Relaxed point defects in In2SnO5 (C2/c)

Each is one defect in a periodic cell, named by the atoms that it adds and removes. Nearby atoms may have rearranged, and its site needn't be the most stable one. Unless it was free, the lattice is the bulk crystal's, which may come from another functional.

One O vacancy (In20O49Sn10, charge +2), relaxed in r2SCAN:
79
Lattice="-5.482 8.1305 -0.0189 8.2125 0 6.9526 8.2336 2.7102 -6.8958" pbc="T T T"
Sn 8.229 2.71 -6.863
O 7.354 4.557 -6.478
In 5.968 5.524 -5.215
In 3.569 8.157 -5.249
O 1.984 9.805 -5.173
O 5.379 3.611 -4.487
O 5.337 8.842 -4.432
O 2.327 7.244 -3.788
Sn 6.687 2.561 -3.406
Sn 6.922 8.082 -3.414
O 0.245 8.986 -3.151
O 11.373 3.603 -3.067
O 6.092 6.162 -3.121
O 3 4.62 -2.564
O 8.374 1.924 -2.513
O 8.471 7.239 -2.419
In 2.275 2.755 -1.921
In 13.194 2.714 -1.783
O 6.251 3.764 -1.762
In 2.212 8.122 -1.815
O 0.669 6.451 -1.744
O 11.656 6.454 -1.69
O 6.189 9.133 -1.713
In 10.108 2.664 -1.625
In 4.638 5.442 -1.639
In 7.705 5.485 -1.563
In -0.908 8.128 -1.589
In 10.117 8.164 -1.584
O 9.421 4.569 -1.065
O 3.964 7.347 -1.088
O 3.912 1.917 -0.983
O -1.596 4.55 -0.916
O 9.405 10.048 -0.948
O 1.046 3.696 -0.45
O 11.976 3.649 -0.275
O 0.98 9.053 -0.342
O 6.426 6.372 -0.237
Sn 5.471 2.707 0.046
Sn 0.006 5.442 -0.024
Sn 10.943 5.418 0.008
Sn 5.447 8.16 0.046
O 9.918 1.794 0.324
O 4.478 4.498 0.317
O 9.911 7.182 0.326
O -1.009 7.202 0.353
O 7.059 3.572 0.959
O 1.582 6.244 0.974
O 12.457 6.279 1.05
O 7.027 8.993 1.009
O 1.451 0.761 1.271
In 0.988 2.782 1.415
In 0.87 8.112 1.641
In 11.829 2.744 1.667
O -0.592 4.326 1.736
O 10.256 4.389 1.729
In 6.3 5.407 1.7
O 4.799 1.666 1.764
In 8.717 2.703 1.842
O 4.756 7.112 1.751
In 8.678 8.08 1.814
In 3.251 5.417 1.862
In -2.219 8.062 1.888
O 8.002 0.847 2.536
O 2.551 3.519 2.476
O 8.006 6.22 2.476
O 10.593 1.778 3.133
O -0.355 7.17 3.139
O 5.087 4.486 3.164
Sn 4.116 2.693 3.501
Sn 9.585 5.433 3.464
Sn 4.091 8.131 3.496
O 8.606 3.64 3.796
O 3.099 6.347 3.816
O 5.685 1.892 4.517
O 5.652 7.286 4.487
In 4.957 5.412 5.139
O 8.94 1.05 5.282
In 7.392 2.722 5.29
O 3.726 6.359 6.652

One O vacancy (In20O49Sn10, charge +1, atomic moments summing to 0.6 μB), loosely relaxed in r2SCAN:
79
Lattice="-5.482 8.1305 -0.0189 8.2125 0 6.9526 8.2336 2.7102 -6.8958" pbc="T T T"
Sn 2.75 10.836 -6.901
O 7.301 4.529 -6.518
In 3.578 8.155 -5.264
In 5.96 5.478 -5.178
O 2.014 9.796 -5.197
O 5.323 3.592 -4.476
O 5.325 8.875 -4.44
O 2.342 7.229 -3.789
Sn 6.802 2.674 -3.437
Sn 6.898 8.096 -3.422
O 11.371 3.61 -3.075
O 6.019 6.208 -3.118
O 0.324 9.064 -3.142
O 8.426 1.889 -2.493
O 2.971 4.614 -2.519
O 8.463 7.253 -2.445
In 2.256 2.746 -1.879
In 13.193 2.72 -1.792
In 2.222 8.136 -1.823
O 6.19 3.752 -1.721
In 7.694 5.44 -1.693
O 0.679 6.453 -1.74
O 11.653 6.455 -1.692
O 6.192 9.139 -1.711
In 10.115 2.684 -1.605
In 4.628 5.433 -1.621
In -0.872 8.147 -1.619
In 10.112 8.153 -1.589
O 3.954 7.335 -1.059
O 3.897 1.898 -0.962
O 9.408 4.58 -1.028
O 9.404 10.042 -0.969
O -1.587 4.565 -0.944
O 1.027 3.661 -0.382
O 11.964 3.644 -0.282
O 6.462 6.359 -0.272
O 0.991 9.055 -0.335
Sn 5.47 2.707 0.041
Sn 0.007 5.432 -0.019
Sn 10.941 5.422 0.018
Sn 5.468 8.142 0.035
O 9.939 1.783 0.345
O 4.479 4.5 0.34
O -1.002 7.205 0.333
O 9.923 7.194 0.338
O 7.055 3.548 0.991
O 1.58 6.24 0.981
O 12.472 6.274 1.041
O 7.035 8.975 1.017
O 1.479 0.764 1.198
In 0.896 2.742 1.532
In 0.868 8.112 1.633
In 11.819 2.725 1.668
O -0.642 4.349 1.731
O 10.253 4.39 1.743
In 6.316 5.407 1.672
O 4.769 7.105 1.746
O 4.803 1.667 1.762
In 8.701 8.102 1.845
In 8.724 2.697 1.856
In 3.248 5.407 1.862
In -2.217 8.08 1.863
O 8.007 0.835 2.53
O 2.544 3.513 2.471
O 8.003 6.236 2.492
O -0.362 7.18 3.13
O 10.589 1.781 3.153
O 5.096 4.49 3.157
Sn 4.112 2.7 3.492
Sn 9.582 5.43 3.473
Sn 4.102 8.128 3.489
O 8.6 3.639 3.813
O 3.104 6.346 3.81
O 5.682 1.897 4.505
O 5.674 7.297 4.478
In 4.963 5.422 5.123
O 8.933 1.04 5.264
In 7.383 2.719 5.305
O 3.73 6.352 6.625

One Sn vacancy (In20O50Sn9, charge -4), relaxed in r2SCAN:
79
Lattice="-5.482 8.1305 -0.0189 8.2125 0 6.9526 8.2336 2.7102 -6.8958" pbc="T T T"
O 7.208 4.679 -6.459
In 3.559 8.302 -5.37
In 5.975 5.502 -5.082
O 1.977 9.684 -5.042
O 5.264 3.596 -4.362
O 5.285 8.919 -4.392
O 2.388 7.175 -3.78
O 7.952 4.448 -3.717
Sn 6.873 2.709 -3.466
Sn 1.375 5.42 -3.456
Sn 6.898 8.147 -3.413
O 11.36 3.598 -3.051
O 5.928 6.327 -3.08
O 0.34 9.04 -3.051
O 8.408 1.896 -2.373
O 2.952 4.595 -2.441
O 8.479 7.413 -2.372
In 7.775 5.505 -1.853
In 2.2 8.128 -1.866
In 2.244 2.689 -1.846
In 13.178 2.763 -1.796
O 6.21 3.76 -1.694
O 0.685 6.435 -1.727
O 11.653 6.369 -1.722
O 6.108 9.151 -1.707
In 10.093 2.737 -1.567
In 4.654 5.405 -1.612
In -0.908 8.12 -1.602
In 10.12 8.47 -1.403
O 3.994 1.938 -1.051
O -1.496 4.539 -1.06
O 3.897 7.29 -1.009
O 9.363 4.599 -0.917
O 9.106 10.06 -0.74
O 1.08 3.644 -0.319
O 11.914 3.671 -0.277
O 6.466 6.346 -0.322
O 1.032 9.056 -0.312
Sn 5.52 2.715 0.02
Sn 0.02 5.355 0.009
Sn 10.943 5.484 0.032
Sn 5.442 8.125 0.021
O -0.951 7.169 0.318
O 9.93 1.783 0.352
O 4.496 4.494 0.363
O 9.883 7.196 0.359
O 1.856 0.778 0.781
O 7.065 3.55 1.05
O 1.6 6.242 0.957
O 12.458 6.301 1.101
O 6.967 8.902 1.091
In 0.843 2.37 1.443
In 11.87 2.721 1.642
In 0.869 8.103 1.608
O 4.854 1.689 1.747
In 6.309 5.435 1.653
O 4.753 7.08 1.735
O 10.278 4.405 1.767
O -0.69 4.47 1.763
In -2.215 8.077 1.836
In 8.763 2.712 1.906
In 3.186 5.334 1.893
In 8.718 8.151 1.886
O 2.484 3.426 2.413
O 2.555 8.944 2.413
O 8.01 6.245 2.482
O 10.623 1.8 3.092
O 5.035 4.512 3.121
O -0.398 7.241 3.092
Sn 4.064 2.692 3.454
Sn 4.089 8.131 3.506
O 8.574 3.664 3.821
O 3.01 6.393 3.756
O 5.678 1.921 4.432
O 5.698 7.243 4.403
O 8.985 1.156 5.082
In 4.988 5.338 5.123
In 7.403 2.538 5.411
O 3.755 6.161 6.5

One In vacancy (In19O50Sn10, charge -3), loosely relaxed in r2SCAN:
79
Lattice="-5.482 8.1305 -0.0189 8.2125 0 6.9526 8.2336 2.7102 -6.8958" pbc="T T T"
O 4.397 6.176 -5.833
In 3.676 8.083 -5.306
O 2.091 9.788 -5.161
In 6.286 5.386 -5.071
O 5.283 3.545 -4.397
O 5.208 9.062 -4.325
O 7.816 4.419 -3.766
O 2.401 7.174 -3.772
Sn 6.856 2.699 -3.416
Sn 1.369 5.391 -3.426
Sn 6.836 8.185 -3.426
O 11.388 3.608 -3.07
O 5.895 6.354 -3.086
O 0.398 9.028 -3.114
O 8.412 1.887 -2.353
O 2.909 4.556 -2.39
O 8.398 7.367 -2.382
In 7.766 5.431 -1.913
In 13.271 2.771 -1.754
In 2.239 8.113 -1.817
In 2.17 2.65 -1.682
O 6.165 3.732 -1.675
O 0.68 6.456 -1.716
O 6.189 9.178 -1.669
In 10.136 2.729 -1.593
In 4.649 5.398 -1.645
O 11.692 6.452 -1.64
In -0.843 8.116 -1.586
In 10.135 8.112 -1.585
O 3.967 1.907 -1.051
O -1.617 4.671 -1.008
O 3.95 7.297 -1.006
O 9.431 4.623 -0.948
O 9.411 9.958 -0.927
O 0.807 3.622 -0.485
O 11.963 3.606 -0.282
O 6.524 6.337 -0.309
O 0.994 9.041 -0.332
Sn -0.001 0.063 0.021
Sn 5.483 2.707 0.025
Sn 5.511 8.113 0.022
Sn -0.018 5.361 0.066
Sn 11.031 5.413 0.077
O 15.137 4.339 0.177
O 4.501 4.505 0.345
O 9.987 1.775 0.373
O -0.993 7.215 0.376
O 10.012 7.187 0.399
O 1.653 0.849 0.715
O 7.058 3.514 1.014
O 1.584 6.245 0.964
O 7.056 8.934 1.074
In 6.344 5.407 1.638
In 0.798 8.096 1.626
O 4.788 1.667 1.722
In 11.844 2.704 1.711
O -0.886 4.556 1.727
O 4.793 7.093 1.735
O 10.299 4.381 1.781
In -2.354 8.215 1.795
In 8.743 2.687 1.86
In 3.193 5.319 1.863
In 8.781 8.119 1.876
O 2.538 8.913 2.389
O 2.546 3.526 2.537
O 8.043 6.242 2.481
O 10.556 1.818 3.188
O 5.173 4.519 3.166
O -0.319 7.213 3.196
Sn 4.095 8.142 3.446
Sn 4.073 2.738 3.455
O 8.5 3.662 3.735
O 3.122 6.349 3.801
O 5.678 1.918 4.394
O 5.681 7.359 4.459
O 8.826 1.022 5.137
In 4.946 5.478 5.077
In 7.322 2.785 5.327
O 3.71 6.324 6.598

One In vacancy (In19O50Sn10, charge -2, atomic moments summing to 0.8 μB), loosely relaxed in r2SCAN:
79
Lattice="-5.482 8.1305 -0.0189 8.2125 0 6.9526 8.2336 2.7102 -6.8958" pbc="T T T"
Sn 8.209 2.775 -6.858
O 6.94 4.35 -6.768
O 4.395 6.192 -5.871
In 3.668 8.085 -5.298
O 2.09 9.797 -5.164
In 6.269 5.394 -5.075
O 5.28 3.55 -4.407
O 5.204 9.052 -4.316
O 7.82 4.422 -3.779
O 2.391 7.183 -3.78
Sn 6.849 2.706 -3.419
Sn 1.366 5.397 -3.433
Sn 6.837 8.174 -3.426
O 11.384 3.625 -3.067
O 5.894 6.351 -3.087
O 0.394 9.035 -3.115
O 8.405 1.893 -2.356
O 2.92 4.575 -2.412
O 8.415 7.355 -2.411
In 7.758 5.428 -1.917
In 2.241 8.117 -1.821
In 2.194 2.683 -1.723
In 13.257 2.76 -1.749
O 6.155 3.733 -1.678
O 0.683 6.456 -1.715
O 11.659 6.46 -1.691
O 6.191 9.178 -1.674
In 10.125 2.731 -1.588
In 4.648 5.408 -1.641
In -0.84 8.109 -1.598
In 10.115 8.132 -1.577
O 3.946 1.884 -1.021
O 9.423 4.629 -0.952
O -1.611 4.661 -1.026
O 3.942 7.298 -0.994
O 9.403 9.967 -0.924
O 0.833 3.616 -0.478
O 11.955 3.614 -0.29
O 6.513 6.332 -0.314
O 0.995 9.04 -0.322
Sn 5.482 2.702 0.016
Sn 5.509 8.115 0.022
Sn -0.016 5.355 0.056
Sn 11.016 5.415 0.072
O 4.478 4.489 0.347
O 9.985 1.774 0.374
O -0.991 7.215 0.37
O 10.026 7.207 0.391
O 1.648 0.867 0.813
O 7.045 3.505 1.025
O 1.581 6.227 0.982
O 7.054 8.936 1.066
In 6.35 5.402 1.631
In 0.822 8.092 1.624
O 4.772 1.678 1.728
In 11.841 2.708 1.704
O -0.893 4.557 1.716
O 4.794 7.086 1.741
O 10.293 4.386 1.776
In 3.225 5.356 1.846
In -2.293 8.167 1.829
In 8.742 2.684 1.859
In 8.771 8.121 1.878
O 2.541 8.914 2.422
O 2.515 3.496 2.528
O 8.038 6.242 2.478
O 5.118 4.51 3.139
O 10.56 1.811 3.186
O -0.343 7.226 3.178
Sn 4.12 2.709 3.463
Sn 4.106 8.137 3.46
O 8.514 3.655 3.739
O 3.115 6.331 3.8
O 5.705 1.902 4.408
O 5.688 7.336 4.452
In 4.944 5.471 5.08
O 8.876 1.001 5.186
In 7.351 2.778 5.332
O 3.747 6.376 6.619

One interstitial O atom (In20O51Sn10, charge -2), loosely relaxed in r2SCAN:
81
Lattice="-5.482 8.1305 -0.0189 8.2125 0 6.9526 8.2336 2.7102 -6.8958" pbc="T T T"
O 7.229 4.466 -6.584
In 3.564 8.101 -5.232
O 2.065 9.781 -5.181
In 5.987 5.369 -5.1
O 5.318 3.478 -4.503
O 5.258 8.959 -4.449
O 7.958 4.378 -3.758
O 2.303 7.226 -3.73
Sn 6.843 2.658 -3.419
Sn 1.381 5.415 -3.413
Sn 6.685 8.11 -3.284
O 0.236 9.087 -3.212
O 11.288 3.716 -3.121
O 5.989 6.132 -3.127
O 2.976 4.614 -2.431
O 8.376 7.301 -2.417
O 8.352 1.869 -2.336
O 4.583 7.793 -1.937
In 2.267 2.729 -1.793
In 13.249 2.774 -1.796
In 7.703 5.37 -1.84
O 6.16 3.701 -1.715
O 0.713 6.41 -1.654
O 11.621 6.457 -1.692
In 2.466 8.02 -1.652
In 10.13 2.669 -1.633
In -0.772 8.126 -1.626
In 10.084 8.139 -1.628
O 6.362 9.358 -1.619
In 4.6 5.561 -1.54
O 3.929 1.864 -0.955
O -1.609 4.571 -0.975
O 9.389 4.557 -0.956
O 9.461 10.046 -1
O 0.971 3.627 -0.314
O 11.981 3.675 -0.271
O 6.464 6.307 -0.307
O 1.014 8.99 -0.325
O 3.421 6.872 -0.08
Sn 5.524 2.679 0.005
Sn 10.935 5.41 0.044
Sn -5.447 8.122 0.005
Sn 5.358 8.06 0
Sn -0.086 5.395 0.073
O -1.042 7.208 0.313
O 9.948 1.766 0.36
O 4.564 4.438 0.379
O 9.932 7.2 0.363
O 1.589 0.851 1.003
O 7.101 3.491 1.014
O 6.997 8.885 0.984
O 12.484 6.23 1.081
O 1.287 6.072 1.345
In 11.836 2.642 1.627
In 0.859 2.739 1.682
In 6.353 5.363 1.652
In 3.253 5.55 1.686
In 0.848 8.079 1.655
O 4.831 1.674 1.754
O -0.79 4.326 1.76
O 10.27 4.376 1.79
In -2.217 8.122 1.845
In 8.758 2.671 1.902
O 4.994 7.114 1.902
In 8.675 8.094 1.865
O 2.587 3.612 2.406
O 8.02 6.201 2.532
O 2.565 8.901 2.484
O -0.479 7.233 3.126
O 10.588 1.806 3.179
O 5.181 4.477 3.197
Sn 4.1 2.755 3.442
Sn 4.154 8.122 3.517
O 3.15 6.323 3.788
O 8.603 3.622 3.851
O 5.677 1.931 4.469
O 5.669 7.341 4.612
In 4.945 5.435 5.109
O 8.925 1.043 5.237
In 7.373 2.718 5.341
O 3.722 6.317 6.639

One interstitial O atom (In20O51Sn10, charge -1, atomic moments summing to 0.9 μB), loosely relaxed in r2SCAN:
81
Lattice="-5.482 8.1305 -0.0189 8.2125 0 6.9526 8.2336 2.7102 -6.8958" pbc="T T T"
O 7.239 4.472 -6.566
In 3.622 8.096 -5.261
O 2.107 9.787 -5.159
In 6 5.374 -5.044
O 5.337 3.481 -4.455
O 5.264 8.959 -4.365
O 7.902 4.448 -3.759
O 2.367 7.193 -3.737
Sn 6.878 2.68 -3.401
Sn 1.379 5.401 -3.43
Sn 6.853 8.121 -3.403
O 11.317 3.686 -3.088
O 5.922 6.271 -3.082
O 0.381 9.038 -3.108
O 2.994 4.564 -2.51
O 8.446 7.286 -2.447
O 8.396 1.884 -2.337
In 2.242 2.721 -1.812
In 13.239 2.763 -1.781
In 7.698 5.399 -1.815
O 6.167 3.728 -1.706
O 0.602 6.402 -1.718
O 11.646 6.458 -1.699
In 2.293 8.071 -1.722
O 6.34 9.25 -1.665
In 10.139 2.687 -1.593
In -0.847 8.139 -1.618
In 10.122 8.144 -1.62
In 4.562 5.526 -1.528
O 4.372 7.689 -1.491
O 3.919 1.888 -0.967
O -1.62 4.558 -0.973
O 9.399 4.581 -0.961
O 9.451 10.034 -0.987
O 0.977 3.637 -0.326
O 11.989 3.661 -0.275
O 6.522 6.34 -0.279
O 0.98 9.007 -0.304
O 2.929 6.574 -0.248
Sn 5.511 2.694 0.012
Sn -0.078 5.401 0.025
Sn 10.955 5.418 0.033
Sn -5.452 8.123 0.004
Sn 5.601 8.165 0.034
O -1.065 7.199 0.319
O 10.034 1.792 0.395
O 4.572 4.47 0.377
O 9.982 7.217 0.367
O 1.586 0.842 1.007
O 7.093 3.498 1.011
O 12.516 6.212 1.072
O 7.127 8.984 1.056
O 1.252 6.05 1.386
In 0.842 8.091 1.645
In 0.859 2.729 1.658
In 11.831 2.723 1.684
O -0.782 4.332 1.739
In 6.358 5.376 1.653
In 3.23 5.491 1.71
O 4.873 7.133 1.739
O 4.81 1.675 1.751
O 10.27 4.385 1.772
In 8.758 2.678 1.877
In -2.232 8.123 1.863
In 8.771 8.101 1.911
O 2.584 3.571 2.408
O 8.043 6.214 2.489
O 2.554 8.916 2.454
O -0.441 7.251 3.137
O 10.596 1.787 3.176
O 5.155 4.493 3.164
Sn 4.109 2.742 3.447
Sn 4.128 8.124 3.471
O 8.596 3.613 3.836
O 3.145 6.331 3.764
O 5.685 1.915 4.458
O 5.687 7.311 4.477
In 4.96 5.433 5.088
O 8.921 1.025 5.225
In 7.366 2.708 5.341
O 3.757 6.337 6.622

One interstitial Sn atom (In20O50Sn11, charge +4), loosely relaxed in r2SCAN:
81
Lattice="-5.482 8.1305 -0.0189 8.2125 0 6.9526 8.2336 2.7102 -6.8958" pbc="T T T"
O 7.306 4.53 -6.594
In 3.605 8.102 -5.275
O 2.091 9.808 -5.226
In 6.033 5.373 -5.113
O 5.344 3.51 -4.48
O 5.268 9.036 -4.528
O 7.897 4.561 -3.814
O 2.476 7.194 -3.737
Sn 6.916 2.731 -3.473
Sn 1.471 5.41 -3.462
Sn 6.578 8.18 -3.349
O 11.405 3.624 -3.156
O 5.859 6.338 -3.173
O 0.448 9.076 -3.105
O 8.493 1.931 -2.488
O 3.012 4.54 -2.511
O 8.385 7.418 -2.306
In 2.307 2.688 -1.851
In 13.235 2.76 -1.804
O 6.207 3.775 -1.755
In 7.741 5.4 -1.82
In 2.317 8.189 -1.849
In 4.64 5.437 -1.687
O 0.787 6.463 -1.715
O 11.664 6.482 -1.721
In -0.825 8.098 -1.706
O 6.146 9.22 -1.691
In 10.124 2.775 -1.579
In 10.168 8.114 -1.249
O 3.962 1.82 -0.988
O -1.517 4.572 -0.992
O 9.473 4.678 -1.009
O 9.45 10.043 -1.041
O 3.955 7.287 -0.948
O 1.068 3.649 -0.361
O 1.097 9.094 -0.363
O 11.997 3.606 -0.307
O 6.498 6.319 -0.324
Sn 5.539 2.705 -0.071
Sn 0.079 5.415 -0.101
Sn 5.511 8.136 0.032
Sn 11.045 5.375 0.069
O 4.423 4.436 0.212
O -0.82 7.221 0.342
O 9.998 1.781 0.366
O 9.997 7.114 0.532
O 1.63 0.794 0.908
O 7.092 3.505 0.977
O 12.624 6.278 0.97
O 7.093 8.922 0.996
O 1.782 6.19 1.057
In 0.89 2.614 1.498
In 0.891 8.234 1.533
In 6.611 5.396 1.624
O 4.795 1.725 1.706
In 11.858 2.669 1.674
Sn 3.617 5.423 1.715
In -2.172 8.155 1.728
O 10.32 4.372 1.755
O -0.507 4.516 1.799
O 4.863 7.049 1.762
In 8.782 2.672 1.866
In 8.751 8.159 1.939
O 2.5 3.728 2.424
O 2.56 8.922 2.475
O 8.066 6.312 2.648
In 1.117 5.428 2.918
O 5.078 4.539 3.006
O -0.256 7.093 3.133
O 10.621 1.734 3.158
Sn 4.116 2.711 3.455
Sn 4.106 8.126 3.499
O 2.993 6.26 3.636
O 8.625 3.646 3.785
O 5.692 1.931 4.444
O 5.631 7.249 4.504
In 5.009 5.36 5.133
O 8.922 1.024 5.208
In 7.413 2.708 5.259
O 3.711 6.306 6.569
Sn 2.75 8.133 6.909

One interstitial Sn atom (In20O50Sn11, charge +2), loosely relaxed in r2SCAN:
81
Lattice="-5.482 8.1305 -0.0189 8.2125 0 6.9526 8.2336 2.7102 -6.8958" pbc="T T T"
O 7.306 4.528 -6.595
In 3.61 8.101 -5.284
O 2.093 9.812 -5.219
In 6.046 5.383 -5.117
O 5.349 3.513 -4.489
O 5.251 9.043 -4.506
O 7.9 4.555 -3.805
O 2.489 7.193 -3.737
Sn 6.918 2.732 -3.472
Sn 1.475 5.412 -3.463
Sn 6.57 8.166 -3.342
O 5.823 6.326 -3.178
O 11.409 3.61 -3.148
O 0.453 9.079 -3.109
O 8.495 1.927 -2.487
O 3.021 4.529 -2.532
O 8.332 7.417 -2.271
In 2.309 2.686 -1.843
In 13.236 2.748 -1.81
O 6.209 3.766 -1.756
In 7.736 5.401 -1.811
In 2.32 8.187 -1.849
In 4.635 5.43 -1.68
O 0.801 6.461 -1.721
O 11.668 6.469 -1.722
In -0.812 8.092 -1.702
O 6.129 9.218 -1.685
In 10.126 2.773 -1.579
In 10.163 8.107 -1.265
O 3.97 1.818 -0.998
O -1.528 4.566 -0.998
O 9.471 4.671 -1.007
O 9.452 10.044 -1.028
O 3.942 7.278 -0.929
O 1.067 3.644 -0.367
O 1.097 9.087 -0.369
O 12.002 3.61 -0.306
O 6.478 6.303 -0.317
Sn 5.544 2.698 -0.068
Sn 0.067 5.412 -0.112
Sn 5.514 8.134 0.028
Sn 11.045 5.383 0.06
O 4.388 4.406 0.192
O -0.839 7.215 0.333
O 9.996 1.783 0.369
O 9.999 7.122 0.533
O 1.635 0.792 0.908
O 7.099 3.521 0.964
O 12.625 6.275 0.968
O 7.096 8.932 0.994
O 1.749 6.197 1.061
In 0.903 2.61 1.506
In 0.887 8.233 1.538
In 6.61 5.406 1.643
O 4.799 1.728 1.702
In 11.858 2.682 1.671
O 10.316 4.381 1.749
Sn 3.616 5.433 1.696
In -2.169 8.152 1.733
O -0.526 4.502 1.797
O 4.885 7.066 1.762
In 8.778 2.68 1.864
In 8.758 8.17 1.931
O 2.51 3.723 2.425
O 2.562 8.933 2.475
O 8.072 6.329 2.655
In 1.111 5.408 2.945
O 5.094 4.547 3.006
O -0.26 7.094 3.13
O 10.624 1.754 3.153
Sn 4.126 2.706 3.454
Sn 4.12 8.138 3.499
O 3.02 6.273 3.644
O 8.616 3.656 3.778
O 5.706 1.916 4.435
O 5.651 7.26 4.499
In 5.006 5.374 5.12
O 8.931 1.031 5.208
In 7.414 2.707 5.262
O 3.722 6.313 6.577
Sn 2.756 8.136 6.91

One interstitial Sn atom (In20O50Sn11, charge +3, atomic moments summing to 0.8 μB), loosely relaxed in r2SCAN:
81
Lattice="-5.482 8.1305 -0.0189 8.2125 0 6.9526 8.2336 2.7102 -6.8958" pbc="T T T"
O 7.305 4.529 -6.596
In 3.607 8.101 -5.281
O 2.093 9.811 -5.221
In 6.041 5.38 -5.115
O 5.347 3.514 -4.484
O 5.259 9.041 -4.513
O 7.9 4.559 -3.808
O 2.49 7.189 -3.734
Sn 6.917 2.731 -3.471
Sn 1.474 5.411 -3.462
Sn 6.573 8.173 -3.342
O 11.409 3.617 -3.153
O 5.841 6.332 -3.175
O 0.452 9.076 -3.109
O 8.494 1.93 -2.485
O 3.016 4.531 -2.52
O 8.357 7.42 -2.283
In 2.305 2.684 -1.847
In 13.236 2.752 -1.806
O 6.207 3.771 -1.756
In 7.738 5.403 -1.813
In 2.321 8.187 -1.849
In 4.636 5.433 -1.685
O 0.795 6.462 -1.72
O 11.665 6.475 -1.724
In -0.815 8.096 -1.703
O 6.136 9.219 -1.688
In 10.126 2.775 -1.579
In 10.167 8.109 -1.258
O 3.966 1.821 -0.992
O -1.527 4.565 -0.995
O 9.475 4.678 -1.012
O 9.452 10.043 -1.034
O 3.943 7.276 -0.927
O 1.068 3.646 -0.362
O 1.091 9.085 -0.37
O 12 3.611 -0.307
O 6.489 6.312 -0.319
Sn 5.544 2.7 -0.07
Sn 0.069 5.412 -0.117
Sn 5.514 8.134 0.029
Sn 11.044 5.382 0.065
O 4.416 4.425 0.208
O -0.832 7.214 0.338
O 9.998 1.781 0.368
O 10 7.121 0.533
O 1.635 0.793 0.905
O 7.098 3.513 0.97
O 12.627 6.278 0.966
O 7.094 8.93 0.995
O 1.758 6.193 1.063
In 0.896 2.605 1.501
In 0.886 8.237 1.536
In 6.609 5.399 1.635
O 4.795 1.729 1.703
In 11.859 2.678 1.672
Sn 3.614 5.432 1.703
In -2.171 8.154 1.729
O 10.319 4.377 1.752
O -0.517 4.507 1.795
O 4.874 7.058 1.765
In 8.781 2.676 1.865
In 8.754 8.165 1.931
O 2.505 3.728 2.42
O 2.562 8.924 2.472
O 8.07 6.321 2.65
In 1.109 5.409 2.935
O 5.087 4.546 3.01
O -0.256 7.094 3.13
O 10.621 1.746 3.153
Sn 4.123 2.71 3.454
Sn 4.115 8.133 3.501
O 3.002 6.267 3.639
O 8.617 3.652 3.781
O 5.7 1.921 4.437
O 5.642 7.257 4.502
In 5.008 5.369 5.126
O 8.925 1.027 5.208
In 7.413 2.707 5.261
O 3.72 6.313 6.573
Sn 2.753 8.135 6.911

One interstitial In atom (In21O50Sn10, charge +3), loosely relaxed in r2SCAN:
81
Lattice="-5.482 8.1305 -0.0189 8.2125 0 6.9526 8.2336 2.7102 -6.8958" pbc="T T T"
O 7.259 4.544 -6.521
In 3.58 8.119 -5.318
O 2.091 9.856 -5.19
In 5.844 5.374 -5.063
O 5.246 3.485 -4.436
O 5.191 8.919 -4.328
O 2.372 7.218 -3.821
O 7.806 4.45 -3.654
Sn 6.835 2.679 -3.448
Sn 6.81 8.094 -3.416
O 11.343 3.646 -3.112
O 5.838 6.307 -3.109
O 0.377 9.036 -3.124
O 2.933 4.638 -2.489
O 8.451 7.24 -2.547
O 8.367 1.909 -2.37
In 2.202 2.742 -2.2
In 2.265 8.118 -1.862
In 13.2 2.696 -1.799
O 6.159 3.761 -1.74
In 7.697 5.43 -1.737
O 0.716 6.445 -1.722
O 11.626 6.48 -1.712
In -0.849 8.08 -1.672
O 6.184 9.135 -1.709
In 10.101 2.715 -1.627
In 4.605 5.42 -1.602
In 10.052 8.167 -1.594
O 3.947 1.953 -1.139
O -1.491 4.6 -1.088
O 9.39 4.587 -0.969
O 9.431 10.072 -0.969
O 3.882 7.266 -0.931
O 1.152 3.584 -0.252
O 11.971 3.663 -0.349
O 6.389 6.257 -0.28
O 1.025 9 -0.311
Sn 5.757 2.707 -0.086
Sn 0.026 0.049 0.017
Sn 0.014 5.419 -0.024
Sn 10.929 5.424 0.018
Sn 5.464 8.106 0.012
O 9.983 1.78 0.316
O 4.341 4.312 0.312
O -1.006 7.22 0.327
O 9.947 7.231 0.337
In 2.961 2.633 0.541
O 12.521 6.282 0.931
O 7.071 8.912 0.946
O 1.651 0.982 1.049
O 7.115 3.601 1.037
O 1.537 6.176 1.056
In 11.84 2.668 1.538
O 4.68 1.767 1.637
In 0.841 8.076 1.637
O -0.826 4.429 1.678
In 6.359 5.44 1.74
In 8.769 2.664 1.824
O 10.288 4.385 1.753
O 4.791 7.068 1.758
In 0.545 2.818 1.865
In 3.273 5.489 1.9
In -2.248 7.977 1.911
In 8.738 8.146 1.855
O 2.496 3.504 2.412
O 8.011 6.293 2.537
O 2.515 8.938 2.466
O 10.582 1.697 2.996
O 5.044 4.504 3.133
O -0.425 7.191 3.111
Sn 4.111 2.712 3.548
Sn 9.587 5.452 3.454
Sn 4.077 8.101 3.477
O 8.611 3.622 3.797
O 3.081 6.347 3.841
O 5.709 1.848 4.405
O 5.652 7.296 4.474
O 8.947 1.078 5.226
In 4.952 5.428 5.152
In 7.35 2.69 5.306
O 3.786 6.426 6.65
